Relaxed structures: Pnma MoO3(100) on Fm-3m ZrO2(110)

4 cells of MoO3(100) on 3 of ZrO2(110), with [010] along [1-10]; the film is strained by −2.3% and −2.6% in the plane and +3.3% along its normal. The learned potential PET-MAD placed the film on the substrate, for up to three pairs of terminations. DFT then relaxed up to 6 Å on each side of the interface, with the rest of the substrate held and the rest of the film rigid, and the same atoms of each slab alone.

The strained slab of Pnma MoO3(100) alone (24 Mo and 72 O atoms), relaxed in r2SCAN+rVV10:
96
Lattice="3.5926 0 0 0 15.2422 0 0 0 33.6" pbc="T T F"
O 3.592 0.033 6.616
O 3.591 3.845 6.616
O 3.59 7.653 6.616
O 3.591 11.466 6.616
Mo 0 0.147 8.278
Mo 3.591 3.958 8.278
Mo 3.59 7.768 8.278
Mo 3.592 11.579 8.278
O 0 1.886 8.548
O 3.591 9.507 8.548
O 3.591 5.697 8.551
O 0 13.318 8.551
O 1.795 3.683 8.868
O 1.794 7.494 8.868
O 1.796 11.304 8.868
O 1.797 15.115 8.868
O 3.591 3.748 10.754
O 3.591 7.559 10.754
O 3.591 11.369 10.754
O 3.59 15.18 10.754
O 1.794 1.736 11.065
O 1.794 5.547 11.065
O 1.794 9.357 11.065
O 1.794 13.168 11.065
Mo 1.795 3.47 11.339
Mo 1.796 7.281 11.339
Mo 1.795 11.091 11.339
Mo 1.795 14.902 11.339
O 1.797 3.586 13.005
O 1.797 7.396 13.005
O 1.797 11.207 13.005
O 1.797 15.017 13.005
O 3.581 1.685 13.65
O 3.581 5.496 13.65
O 3.581 9.306 13.65
O 3.581 13.117 13.65
Mo 3.58 1.581 15.32
Mo 3.58 5.392 15.32
Mo 3.58 9.202 15.32
Mo 3.58 13.013 15.32
O 3.58 3.665 15.594
O 3.58 7.476 15.594
O 3.58 11.286 15.594
O 3.58 15.097 15.594
O 1.784 1.857 15.908
O 1.784 5.668 15.908
O 1.784 9.478 15.908
O 1.784 13.289 15.908
O 3.577 1.807 17.769
O 3.577 5.618 17.769
O 3.577 9.428 17.769
O 3.577 13.239 17.769
O 1.779 3.805 18.09
O 1.779 7.616 18.09
O 1.779 11.426 18.09
O 1.779 15.237 18.09
Mo 1.781 2.08 18.358
Mo 1.781 5.891 18.358
Mo 1.781 9.701 18.358
Mo 1.781 13.512 18.358
O 1.786 1.968 20.029
O 1.786 5.778 20.029
O 1.786 9.589 20.029
O 1.786 13.399 20.029
O 3.57 0.057 20.691
O 3.57 3.868 20.691
O 3.57 7.678 20.691
O 3.57 11.489 20.691
Mo 3.569 0.168 22.358
Mo 3.569 3.979 22.358
Mo 3.569 7.789 22.358
Mo 3.569 11.6 22.358
O 3.566 1.899 22.631
O 3.566 5.71 22.631
O 3.566 9.52 22.631
O 3.566 13.331 22.631
O 1.77 3.703 22.94
O 1.77 7.514 22.94
O 1.77 11.324 22.94
O 1.77 15.135 22.94
O 3.566 3.763 24.825
O 3.566 7.574 24.825
O 3.566 11.384 24.825
O 3.566 15.195 24.825
O 1.771 1.759 25.159
O 1.771 5.569 25.159
O 1.771 9.38 25.159
O 1.771 13.191 25.159
Mo 1.769 3.498 25.422
Mo 1.769 7.309 25.422
Mo 1.769 11.119 25.422
Mo 1.769 14.93 25.422
O 1.769 3.619 27.083
O 1.769 7.429 27.083
O 1.769 11.24 27.083
O 1.769 15.051 27.083
